Relaxed structures: amorphous SiO2/HfO2 with an oxide layer of 75% W and 25% Ga

Each slab has the added oxide between SiO2 below and HfO2 above. Learned potentials melted, quenched and relaxed it. DFT then relaxed only its middle, for up to 12 steps.

A slab (Ga2Hf24O117Si24W6), relaxed in r2SCAN:
173
Lattice="10.5 0 0 0 10.5 0 0 0 31" pbc="T T F"
O 2.996 5.014 5.444
O 5.366 3.873 5.845
O 5.246 6.572 5.785
Si 4.455 5.193 6.147
O 0.257 4.085 6.409
O 7.318 8.254 6.38
Si 1.819 4.564 6.512
O 7.016 1.911 6.584
O 10.146 8.079 6.734
Si 5.887 7.631 6.87
O 3.101 0.407 6.965
O 2.465 3.141 7.033
Si 5.922 2.995 7.105
O 4.772 8.794 7.122
O 1.563 6.036 7.175
Si 8.675 8.676 7.217
O 8.685 10.321 7.266
Si 8.118 1.306 7.618
Si 0.922 7.451 7.614
O 2.119 8.527 7.551
Si 3.167 1.871 7.713
O 9.255 2.443 7.729
Si 3.418 9.474 7.698
O 4.248 5.209 7.805
O 4.739 2.2 7.861
Si 10.026 3.853 7.862
O 6.521 4.073 8.196
O 6.17 6.789 8.243
O 9.201 5.213 8.262
O 8.483 7.932 8.643
Si 5.619 5.339 8.715
O 7.323 1.287 9.032
O 0.644 3.569 9.016
O 0.328 7.123 9.108
O 2.486 1.594 9.169
Si 9.276 6.598 9.161
O 3.622 9.763 9.301
Si 2.769 0.333 10.194
O 9.358 0.44 10.265
O 5.523 5.324 10.319
Si 7.942 1.198 10.501
Si 1.025 3.498 10.557
O 8.591 6.289 10.572
O 1.342 10.186 10.651
O 2.547 3.936 10.967
O 8.286 2.654 11.137
O 0.075 4.646 11.187
Si 0.127 0.573 11.253
O 0.688 2.098 11.313
O 6.93 0.47 11.53
O 3.474 0.815 11.564
Si 5.784 5.398 11.924
Si 8.369 6.901 12.045
O 8.686 8.47 12.093
O 6.763 6.653 12.35
O 6.687 4.173 12.466
Si 2.989 4.275 12.502
O 4.25 5.341 12.545
Si 7.975 3.209 12.636
O 10.069 0.13 12.71
Si 10.432 4.86 12.771
O 9.55 6.219 12.988
Si 6.749 0.651 13.149
Si 3.707 1.295 13.102
O 3.629 2.935 13.173
O 9.36 3.744 13.311
O 1.543 4.729 13.264
Si 9.093 9.462 13.315
O 5.176 0.706 13.487
O 7.462 2.033 13.595
O 7.654 10.017 13.873
O 2.652 0.828 14.227
O 9.878 8.68 14.443
O 1.567 6.63 15.318
Ga 0.72 8.276 15.507
O 2.132 9.367 15.713
O 0.533 1.581 15.792
O 5.936 1.655 15.943
O 0.299 4.236 15.964
O 6.103 4.529 16.042
W 2.045 0.673 16.097
O 3.294 4.449 16.372
Ga 4.705 3.142 16.468
W 1.667 5.248 16.455
O 3.371 1.776 16.638
O 8.48 1.395 17.029
O 7.957 6.756 17.091
O 10.184 8.292 17.066
O 7.696 9.635 17.13
Hf 9.963 2.701 17.224
W 6.729 1.065 17.42
O 8.522 4.093 17.396
W 7.021 5.192 17.431
O 1.426 0.173 17.808
O 1.275 6.094 17.95
W 8.642 8.37 17.946
O 5.855 2.89 17.995
O 5.618 6.209 18.03
O 5.511 10.353 17.995
O 1.034 3.26 18.285
O 9.316 9.622 19.28
O 7.152 1.277 19.423
O 9.326 7.208 19.435
O 9.869 1.84 19.468
O 7.185 4.905 19.468
O 7.088 8.331 19.46
Hf 0.778 10.225 19.703
O 1.492 8.338 19.763
O 1.902 4.731 19.949
O 9.988 4.652 19.934
O 4.704 4.781 19.92
O 4.546 8.332 19.864
O 4.669 1.372 19.961
O 1.782 1.538 19.963
Hf 0.704 6.461 19.992
Hf 5.804 6.645 20.021
Hf 5.79 10.041 20.031
Hf 5.872 3.078 20.083
W 0.826 3.164 20.19
Hf 8.622 1.29 21.083
Hf 8.607 8.376 21.106
Hf 8.501 4.953 21.228
O 7.503 3.09 21.321
Hf 3.138 8.359 21.308
O 7.391 10.088 21.344
Hf 3.283 1.333 21.376
Hf 3.348 4.874 21.376
O 7.367 6.649 21.404
O 2.148 10.119 21.35
O 2.142 6.594 21.496
O 9.971 10.171 21.602
O 10.075 2.913 21.692
O 2.124 3.13 21.66
O 9.942 6.627 21.729
O 4.677 3.1 21.795
O 4.649 6.582 21.756
O 4.633 10.08 21.765
O 3.536 1.357 23.397
O 8.787 1.357 23.386
O 3.537 4.835 23.395
O 8.788 4.834 23.388
O 3.549 8.345 23.392
O 8.8 8.345 23.383
O 0.817 1.347 23.593
O 6.065 1.347 23.592
O 0.817 4.84 23.593
O 6.066 4.84 23.592
O 0.827 8.344 23.583
O 6.076 8.345 23.58
Hf 4.949 3.094 23.883
Hf 10.2 3.093 23.876
Hf 4.961 6.593 23.874
Hf 10.213 6.592 23.87
Hf 4.96 10.095 23.876
Hf 10.213 10.094 23.868
Hf 2.29 1.345 24.984
Hf 7.544 1.346 24.975
Hf 2.292 4.84 24.983
Hf 7.544 4.84 24.976
Hf 2.298 8.342 24.977
Hf 7.55 8.343 24.968
O 3.595 6.593 25.347
O 8.845 6.592 25.338
O 3.594 10.096 25.348
O 8.845 10.097 25.337
O 1.143 3.093 25.406
O 3.587 3.096 25.365
O 6.395 3.095 25.405
O 8.837 3.095 25.355
O 1.154 6.596 25.401
O 6.405 6.598 25.396
O 1.153 10.09 25.399
O 6.406 10.091 25.398

A slab (Ga2Hf24O117Si24W6), relaxed in r2SCAN:
173
Lattice="10.5 0 0 0 10.5 0 0 0 30" pbc="T T F"
O 10.183 8.895 5.083
O 0.717 1.18 5.306
O 10.373 3.712 5.431
O 9.416 6.224 5.354
O 7.665 4.291 5.703
O 4.187 0.811 5.801
O 5.076 3.48 5.846
Si 9.2 7.764 5.849
Si 0.645 10.102 5.778
O 7.568 8.087 5.902
O 2.205 9.547 5.934
O 2.51 2.918 5.982
Si 9.216 4.729 6.007
Si 0.905 2.618 6.108
O 4.89 8.663 6.256
Si 3.995 2.358 6.375
O 5.842 6.102 6.413
Si 6.223 4.49 6.451
Si 3.746 9.859 6.474
Si 6.169 7.696 6.711
O 10.27 10.38 7.111
O 9.73 7.758 7.383
O 9.373 4.705 7.638
O 0.59 2.769 7.728
O 4.166 2.169 7.995
O 6.368 3.982 7.979
Si 9.988 9.17 8.125
O 3.679 10.112 8.094
O 6.127 0.39 8.276
O 6.428 7.874 8.335
Si 10.389 3.931 8.65
O 0.977 9.071 8.745
Si 4.596 0.791 8.757
O 8.571 9.499 8.802
O 8.317 1.54 8.945
Si 7.494 0.161 9.106
O 0.843 5.055 9.436
Si 6.199 4.311 9.517
O 4.613 4.297 9.799
O 6.921 5.711 9.771
Si 6.667 7.285 9.846
O 9.641 3.438 9.981
Si 8.401 2.482 10.252
Si 1.287 8.897 10.325
O 4.352 0.746 10.353
O 6.981 3.236 10.431
O 2.856 9.064 10.613
O 6.976 10.424 10.622
O 7.95 7.821 10.699
Si 1.212 5.86 10.805
O 0.765 7.412 10.765
O 5.356 7.506 10.79
O 2.819 5.824 10.996
Si 3.688 4.457 11.086
O 0.522 10.107 11.101
O 2.618 3.315 11.339
Si 3.668 10.218 11.422
O 8.696 1.607 11.557
Si 7.651 0.457 12.007
O 4.782 4.478 12.3
O 0.574 5.241 12.308
Si 8.152 8.109 12.291
O 2.636 0.525 12.369
Si 5.252 7.904 12.367
O 4.658 9.405 12.416
Si 0.994 0.397 12.467
O 8.466 9.68 12.602
O 0.455 1.887 12.694
Ga 1.506 3.296 12.731
O 6.538 1.185 12.863
O 9.253 7.101 12.873
O 6.727 7.869 13.019
O 4.443 6.839 13.314
Si 10.442 6.258 13.571
O 0.58 9.933 13.664
W 4.946 5.146 14.021
O 1.09 7.238 14.126
O 2.269 3.529 14.338
O 6.555 5.421 14.404
Ga 6.184 1.83 14.461
O 4.97 3.184 14.626
O 9.877 5.438 14.88
O 5.351 0.193 14.994
Hf 0.72 8.86 15.249
O 2.799 9.244 15.213
O 3.805 5.285 15.478
O 7.691 1.702 15.552
O 9.551 7.85 15.907
O 10.298 0.305 15.972
W 3.202 3.506 15.978
W 3.911 10.396 15.957
O 3.132 1.498 16.104
W 8.807 0.883 16.712
W 9.66 6.166 16.692
O 1.795 3.646 17.028
O 4.491 3.545 17.218
O 8.461 4.88 17.184
O 0.766 5.891 17.266
O 8.065 9.904 17.297
O 1.167 8.819 17.396
O 4.518 9.668 17.441
O 9.205 2.029 18.041
O 9.213 7.123 18.506
O 2.55 0.061 18.909
O 6.452 2.55 18.906
Hf 8.063 3.848 19.019
O 6.408 5.068 19.021
O 3.086 5.226 19.022
O 6.438 7.795 18.96
Hf 1.459 3.978 19.142
W 1.372 9.163 19.116
O 3.029 2.673 19.151
O 3.015 8.105 19.196
O 10.084 9.955 19.151
Hf 4.778 3.756 19.308
O 10.01 4.532 19.262
Hf 8.143 8.905 19.259
O 6.504 10.269 19.254
Hf 4.876 9.012 19.405
O 0.931 7.654 20.245
O 0.975 2.331 20.378
Hf 9.843 6.264 20.392
Hf 6.56 1.278 20.521
O 8.378 2.323 20.532
Hf 6.474 6.408 20.52
Hf 2.99 6.5 20.532
Hf 9.942 1.038 20.558
Hf 2.93 1.259 20.557
O 4.786 2.31 20.81
O 4.773 7.558 20.846
O 8.257 7.576 20.801
O 8.14 5.022 20.893
O 1.302 5.171 20.926
O 4.518 10.302 20.928
O 4.693 5.06 20.987
O 1.271 10.281 20.997
O 8.266 10.276 20.981
O 2.956 0.955 22.631
O 6.455 0.952 22.631
O 9.961 0.957 22.632
O 2.954 6.205 22.629
O 6.459 6.201 22.627
O 9.966 6.207 22.63
O 2.952 3.677 22.827
O 6.455 3.675 22.824
O 9.956 3.678 22.824
O 2.957 8.928 22.83
O 6.456 8.925 22.824
O 9.958 8.928 22.829
Hf 1.205 4.794 23.113
Hf 4.703 4.789 23.109
Hf 8.204 4.79 23.111
Hf 1.207 10.043 23.117
Hf 4.705 10.041 23.116
Hf 8.205 10.039 23.116
Hf 2.952 2.204 24.216
Hf 6.452 2.203 24.215
Hf 9.955 2.206 24.216
Hf 2.956 7.453 24.216
Hf 6.456 7.451 24.214
Hf 9.959 7.455 24.218
O 1.206 0.913 24.589
O 4.704 0.908 24.589
O 8.201 0.908 24.587
O 4.704 3.349 24.637
O 1.202 3.355 24.642
O 8.204 3.35 24.638
O 1.206 6.161 24.59
O 4.707 6.156 24.582
O 8.206 6.158 24.583
O 1.208 8.603 24.646
O 4.708 8.598 24.641
O 8.204 8.6 24.642

A slab (Ga2Hf24O117Si24W6), relaxed in r2SCAN:
173
Lattice="10.5 0 0 0 10.5 0 0 0 30" pbc="T T F"
O 1.71 0.561 5.097
O 2.025 3.406 5.224
O 8.828 3.955 5.535
O 2.77 6.049 5.487
O 9.518 6.581 5.477
O 4.935 7.755 5.6
O 2.35 8.626 5.605
O 10.242 9.147 5.571
Si 1.447 2 5.818
O 10.325 1.927 5.941
Si 1.227 9.735 5.94
O 7.623 1.511 6.045
Si 3.375 7.465 6.055
Si 2.111 4.739 6.2
O 7.717 8.217 6.151
Si 8.882 2.516 6.312
Si 9.522 5.212 6.319
Si 9.323 7.994 6.259
Si 6.15 8.318 6.571
O 0.576 4.932 6.699
O 5.924 9.937 6.664
Si 6.875 0.625 7.212
O 2.175 1.933 7.275
O 3.033 4.495 7.496
O 1.116 10.161 7.53
O 8.635 5.38 7.687
O 3.365 7.484 7.68
O 9.944 7.774 7.765
O 8.842 2.826 7.91
O 5.944 7.46 7.951
O 8.086 10.448 8.057
O 5.98 1.523 8.204
Si 1.67 0.915 8.427
Si 8.258 4.146 8.662
Si 4.543 7.228 8.77
O 6.67 3.954 8.885
Si 3.265 4.407 9.071
O 2.978 0.391 9.259
Si 5.774 2.702 9.301
Si 10.355 7.979 9.278
O 4.249 3.149 9.362
O 3.765 5.849 9.433
O 0.732 1.673 9.511
O 1.414 7.829 9.51
Si 8.376 10.032 9.609
O 9.881 9.454 9.783
O 3.874 8.361 9.934
O 1.96 3.984 9.964
O 5.712 6.843 10.117
O 8.795 4.444 10.172
O 9.687 6.849 10.152
O 7.372 8.932 10.227
O 8.318 0.894 10.469
Si 1.414 2.643 10.648
Si 2.515 7.951 10.659
O 6.194 2.299 10.83
Si 3.091 0.298 10.857
Si 6.678 7.649 11.023
Si 8.996 5.776 11.114
O 2.496 1.69 11.436
O 2.109 9.531 11.375
O 4.515 0.061 11.544
Si 7.409 1.584 11.594
O 7.702 6.568 11.683
O 0.399 3.094 11.805
O 2.33 6.929 11.884
O 9.958 5.435 12.346
O 5.976 8.436 12.323
O 8.364 2.54 12.504
O 6.831 0.481 12.641
O 10.235 0.696 12.594
Si 5.602 9.96 12.559
Si 9.934 2.252 12.746
Ga 0.67 9.692 12.674
Ga 0.806 6.509 12.826
O 0.163 8.137 13.261
O 2.058 10.233 13.983
O 4.925 10.047 14.11
O 10.243 2.716 14.372
O 1.138 5.296 14.436
O 2.741 3.096 14.889
W 3.368 9.689 14.975
O 10.038 10.457 15.107
O 3.263 7.88 15.27
W 1.29 3.799 15.395
O 7.853 2.272 15.7
O 9.767 7.892 15.817
W 9.641 1.404 15.878
O 3.136 10.404 16.539
O 0.599 2.126 16.592
O 4.472 5.702 16.69
O 5.86 0.491 16.851
O 1.607 4.491 17.037
O 1.699 7.098 17.083
W 3.657 7.208 17.062
O 5.142 8.243 17.09
W 6.89 1.906 17.228
O 5.648 3.209 17.237
O 9.211 5.656 17.235
W 10.328 7.089 17.187
O 8.722 0.697 17.36
O 10.095 8.447 18.482
O 7.77 3.027 18.583
Hf 5.175 4.666 18.642
O 3.3 8.588 18.612
Hf 5.296 9.729 18.556
O 3.593 6.135 18.849
O 7.166 8.745 18.793
O 3.479 3.547 18.903
O 6.848 0.785 19.007
O 0.04 3.512 18.969
O 6.949 5.75 19.02
O 0.172 0.514 19.131
O 3.745 0.637 19.096
O 0.168 6.041 19.147
Hf 1.769 4.615 19.226
Hf 8.869 4.756 19.221
Hf 8.717 10.039 19.209
Hf 1.974 10.148 19.289
O 5.524 3.439 20.238
O 5.228 8.636 20.334
Hf 6.973 7.358 20.386
Hf 0.051 2.172 20.482
Hf 3.728 2.175 20.472
Hf 7.093 2.198 20.543
Hf 3.567 7.395 20.509
Hf 10.491 7.468 20.549
O 1.697 8.623 20.559
O 1.814 3.262 20.729
O 8.833 8.627 20.703
O 8.823 3.393 20.823
O 1.951 0.808 20.934
O 8.773 0.82 20.854
O 1.932 6.038 20.925
O 8.781 6.1 20.87
O 5.248 6.188 20.952
O 5.374 1.04 21.077
O 0.072 2.017 22.604
O 3.578 2.013 22.61
O 7.078 2.02 22.615
O 0.077 7.263 22.6
O 3.587 7.261 22.605
O 7.093 7.268 22.609
O 0.082 4.734 22.802
O 3.583 4.734 22.806
O 7.082 4.74 22.812
O 0.08 9.989 22.794
O 3.585 9.986 22.797
O 7.083 9.99 22.805
Hf 1.831 0.601 23.083
Hf 5.333 0.604 23.096
Hf 8.831 0.608 23.089
Hf 1.832 5.847 23.087
Hf 5.333 5.852 23.094
Hf 8.835 5.856 23.091
Hf 0.079 3.264 24.194
Hf 3.579 3.263 24.197
Hf 7.08 3.27 24.202
Hf 0.083 8.517 24.184
Hf 3.585 8.515 24.188
Hf 7.088 8.518 24.194
O 1.824 1.967 24.558
O 5.326 1.97 24.571
O 8.831 1.975 24.567
O 1.83 4.411 24.621
O 5.327 4.413 24.626
O 8.832 4.418 24.622
O 1.833 7.22 24.553
O 5.338 7.22 24.564
O 8.843 7.224 24.566
O 1.834 9.661 24.608
O 5.333 9.661 24.618
O 8.836 9.668 24.616

A slab (Ga2Hf24O117Si24W6), relaxed in r2SCAN:
173
Lattice="10.5 0 0 0 10.5 0 0 0 30" pbc="T T F"
O 8.546 9.016 5.082
O 9.991 1.163 5.279
O 8.214 6.169 5.311
O 1.482 3.083 5.707
O 9.409 3.753 5.724
Si 7.879 7.685 5.845
Si 9.007 10.452 5.833
O 6.736 4.058 5.907
O 2.165 5.665 5.991
O 6.249 7.796 6
O 7.59 0.715 6.05
Si 10.462 2.546 6.068
Si 8.198 4.75 6.154
O 4.088 3.887 6.328
O 3.49 7.952 6.294
Si 2.477 4.132 6.475
O 5.176 10.099 6.516
Si 4.969 8.501 6.739
Si 2.273 7.023 6.889
O 0.841 7.789 6.938
Si 5.566 3.624 6.956
Si 6.334 0.602 7.069
O 9.816 9.944 7.158
O 5.664 2.043 7.269
O 8.616 7.689 7.283
O 10.492 2.224 7.651
Si 10.016 8.405 7.659
O 8.33 4.993 7.771
O 2.137 4.033 8.06
O 4.992 8.235 8.327
O 6.987 0.029 8.434
O 5.89 4.426 8.355
O 2.608 6.528 8.414
Si 0.939 3.098 8.713
Si 7.31 4.896 9.035
O 10.178 8.234 9.242
O 0.029 4.168 9.513
O 7.872 3.508 9.739
O 1.697 2.144 9.773
Si 4.494 8.64 9.861
Si 2.896 6.141 9.952
Si 7.058 10.297 10.031
O 7.418 6.095 10.102
O 3.719 4.766 10.152
O 3.213 9.654 10.199
O 3.931 7.268 10.526
O 5.89 9.242 10.49
O 8.595 9.954 10.452
O 6.697 1.219 10.696
Si 9.749 8.813 10.689
O 1.488 5.953 10.79
Si 7.153 2.729 10.929
Si 0.364 4.762 10.986
O 5.871 3.619 11.239
O 0.684 9.199 11.348
Si 1.988 2.332 11.381
Si 4.371 4.108 11.475
Si 8.217 6.292 11.539
Si 2.208 9.802 11.537
O 8.921 7.741 11.589
O 9.478 5.271 11.654
O 3.47 2.825 11.805
O 0.951 3.51 11.848
O 1.891 0.834 11.936
O 8.176 2.7 12.23
O 4.493 5.236 12.625
O 7.099 6.055 12.704
O 3.029 9.121 12.752
Si 5.609 6.13 13.381
O 5.102 7.656 13.409
O 7.058 0.63 13.886
W 7.61 2.32 13.947
O 6.141 3.169 14.043
Si 3.962 8.656 14
O 1.845 2.573 14.312
O 4.766 9.868 14.815
O 5.568 5.549 14.922
O 7.439 7.772 15.14
O 8.737 2.919 15.227
O 3.099 8.15 15.254
O 1.372 10.482 15.305
Hf 6.802 9.766 15.5
O 8.631 10.41 15.7
W 1.977 2.895 15.963
O 3.375 4.25 16.037
O 0.731 4.243 16.278
Hf 2.984 9.907 16.329
W 5.08 4.691 16.5
O 8.758 5.502 16.46
Hf 10.379 10.306 16.558
O 3.024 1.566 16.695
O 5.938 3.207 16.695
W 8.079 7.153 16.732
O 6.114 0.798 16.828
Ga 9.508 3.734 16.786
O 9.468 8.202 16.83
O 0.475 1.882 16.991
O 6.331 5.909 17.262
O 6.797 8.686 17.304
O 1.435 9.097 17.328
O 8.23 2.231 17.791
W 6.582 1.762 18.244
O 4.174 9.849 18.233
O 4.608 4.749 18.387
O 9.988 0.1 18.638
O 9.998 3.956 18.644
O 7.886 6.754 18.773
Ga 5.826 9.097 18.826
O 2.138 3.633 18.863
O 10.465 7.112 18.948
Hf 0.944 1.911 19.033
O 2.441 7.071 19.029
O 7.024 0.195 19.121
O 6.952 3.837 19.081
O 5.386 7.234 19.118
O 1.979 0.254 19.231
Hf 1.03 5.423 19.298
W 6.341 5.598 19.279
Hf 1.179 8.771 19.255
O 4.95 2.014 19.411
Hf 3.734 0.217 20.181
Hf 3.705 3.69 20.215
Hf 8.833 0.115 20.353
Hf 8.839 3.626 20.356
Hf 3.842 7.277 20.434
Hf 9.081 7.255 20.43
O 10.158 2.008 20.5
O 4.988 9.141 20.55
O 10.173 5.346 20.746
O 5.067 5.359 20.675
O 10.217 8.999 20.658
O 2.664 2.024 20.817
O 7.703 1.956 20.829
O 2.48 5.336 20.813
O 7.61 5.524 20.803
O 2.528 8.906 20.835
O 7.752 8.863 20.787
O 3.627 0.183 22.478
O 8.879 0.185 22.487
O 3.626 3.687 22.48
O 8.876 3.688 22.487
O 3.628 7.185 22.479
O 8.879 7.184 22.486
O 1.1 0.19 22.678
O 6.352 0.192 22.678
O 1.098 3.689 22.675
O 6.351 3.691 22.678
O 1.101 7.189 22.677
O 6.352 7.191 22.68
Hf 2.214 1.94 22.963
Hf 7.466 1.941 22.97
Hf 2.215 5.439 22.963
Hf 7.466 5.44 22.972
Hf 2.216 8.939 22.964
Hf 7.467 8.94 22.971
Hf 4.879 0.189 24.064
Hf 10.131 0.189 24.07
Hf 4.879 3.689 24.064
Hf 10.131 3.689 24.069
Hf 4.879 7.189 24.065
Hf 10.131 7.189 24.069
O 3.584 1.938 24.434
O 8.836 1.941 24.443
O 3.586 5.441 24.435
O 8.836 5.441 24.445
O 3.586 8.937 24.436
O 8.838 8.937 24.444
O 0.777 1.94 24.491
O 6.025 1.94 24.491
O 0.779 5.438 24.49
O 6.026 5.439 24.492
O 0.778 8.94 24.49
O 6.026 8.942 24.491

A slab (Ga2Hf24O117Si24W6), relaxed in r2SCAN:
173
Lattice="10.5 0 0 0 10.5 0 0 0 30" pbc="T T F"
O 1.194 2.421 5.024
O 9.444 0.815 5.384
O 3.773 2.955 5.449
O 1.853 4.984 5.407
O 1.628 7.661 5.502
Si 2.246 3.444 5.742
O 3.962 6.274 5.728
O 5.391 8.342 5.658
O 7.312 9.922 5.683
O 5.031 0.62 5.798
Si 0.433 1.247 5.846
O 1.341 10.381 5.803
O 9.752 8.802 5.973
Si 2.404 6.354 6.097
O 6.418 5.698 6.229
Si 0.856 8.887 6.24
Si 8.786 10.09 6.236
Si 5.823 9.786 6.272
Si 4.861 2.137 6.356
O 6.269 3.005 6.368
Si 5.295 6.881 6.372
Si 6.443 4.4 7.221
O 0.125 1.775 7.349
O 2.088 3.343 7.341
O 2.34 6.485 7.726
O 1.108 8.76 7.838
O 4.353 1.982 7.908
O 5.719 9.681 7.9
O 8.699 10.322 7.851
O 5.27 7.155 7.974
O 5.158 4.375 8.217
Si 0.986 2.712 8.329
O 7.704 4.504 8.252
Si 1.553 7.498 8.739
Si 5.941 8.342 8.829
Si 4.552 3.112 9.033
O 0.121 3.906 8.977
O 7.544 8.292 9.097
O 0.321 6.609 9.296
Si 8.314 9.724 9.271
O 1.541 1.743 9.48
O 3.258 3.754 9.718
Si 7.792 4.392 9.929
O 7.283 0.277 9.951
Si 0.125 5.167 9.995
O 2.361 8.084 10.005
O 5.446 2.332 10.153
O 7.986 2.804 10.245
O 5.203 8.38 10.25
O 9.626 9.517 10.175
O 9.088 5.171 10.522
Si 6.869 1.7 10.599
O 6.475 4.887 10.785
Si 1.7 1.365 11.037
O 2.661 0.06 11.077
O 1.355 4.961 11.069
Si 2.725 4.072 11.209
Si 2.351 8.988 11.358
O 0.248 0.952 11.634
Si 10.116 9.957 11.656
O 2.319 2.63 11.845
Si 5.14 8.2 11.857
O 3.968 4.762 11.972
O 0.852 8.947 12.045
Si 5.567 5.14 12.147
O 6.827 1.343 12.18
O 3.581 8.456 12.277
O 5.595 6.747 12.37
O 6.174 9.265 12.499
O 8.783 10.026 12.571
Si 7.235 10.419 12.838
O 6.139 4.346 13.424
O 8.95 7.766 13.956
O 2.026 1.105 14.243
O 7.081 0.19 14.428
O 4.659 2.111 14.781
O 8.991 4.464 14.846
Ga 5.848 3.517 14.979
W 3.262 1.143 15.403
O 3.902 9.919 15.364
W 8.759 7.665 15.629
O 7.342 2.455 15.778
O 7.413 6.491 15.77
W 7.335 0.595 16.215
O 10.128 2.12 16.181
O 10.424 7.055 16.162
O 8.336 9.375 16.165
W 9.179 3.712 16.352
O 2.642 2.729 16.464
O 5.284 4.446 16.484
O 2.517 5.341 16.491
O 5.806 0.219 16.933
O 2.397 0.414 17.142
O 0 4.64 17.093
Ga 1.127 1.862 17.177
O 5.267 7.597 17.183
Hf 3.949 9 17.163
O 2.314 7.841 17.253
W 1.288 6.362 17.359
Hf 6.328 5.976 17.5
O 8.335 0.906 17.711
O 7.906 4.288 17.671
Hf 3.535 4.125 17.851
O 8.14 7.448 18.087
O 4.856 5.299 18.805
O 0.318 6.857 18.837
O 2.03 5.22 18.869
O 0.99 2.043 18.987
O 4.096 9.776 18.98
O 3.698 2.457 19.088
O 6.456 2.366 19.339
O 1.368 9.591 19.262
O 6.631 9.264 19.382
Hf 2.608 0.637 19.48
Hf 7.602 0.648 19.615
O 7.053 5.973 19.602
Hf 7.845 3.887 19.74
W 7.939 7.853 19.823
O 8.963 9.582 20.023
O 9.703 4.42 20.233
O 8.846 2.067 20.329
Hf 0.677 5.829 20.578
Hf 4.993 2.459 20.84
Hf 0.24 2.562 20.807
Hf 5.193 5.821 20.826
O 9.388 7.303 20.782
O 4.237 7.559 20.781
Hf 0.328 9.174 20.786
Hf 5.077 9.337 20.817
O 3.925 0.644 21.059
O 4.14 4.196 21.146
O 1.171 0.677 21.241
O 6.517 0.57 21.307
O 1.44 4.073 21.331
O 6.675 4.079 21.32
O 1.427 7.574 21.33
O 6.728 7.706 21.305
O 0.2 2.368 22.956
O 5.45 2.367 22.957
O 0.199 5.87 22.954
O 5.449 5.87 22.956
O 0.199 9.37 22.954
O 5.449 9.368 22.955
O 2.728 2.361 23.152
O 7.978 2.363 23.153
O 2.728 5.86 23.151
O 7.978 5.861 23.154
O 2.727 9.361 23.151
O 7.977 9.361 23.151
Hf 1.614 0.611 23.44
Hf 6.864 0.611 23.439
Hf 1.615 4.111 23.44
Hf 6.865 4.113 23.441
Hf 1.615 7.612 23.438
Hf 6.865 7.611 23.44
Hf 4.2 2.36 24.542
Hf 9.451 2.362 24.541
Hf 4.2 5.861 24.541
Hf 9.451 5.861 24.54
Hf 4.201 9.36 24.54
Hf 9.451 9.361 24.54
O 0.246 0.616 24.913
O 5.496 0.613 24.912
O 0.246 4.117 24.91
O 5.495 4.115 24.913
O 0.246 7.616 24.911
O 5.496 7.616 24.913
O 3.055 0.61 24.966
O 8.306 0.611 24.964
O 3.054 4.11 24.966
O 8.305 4.111 24.968
O 3.055 7.61 24.964
O 8.306 7.611 24.965
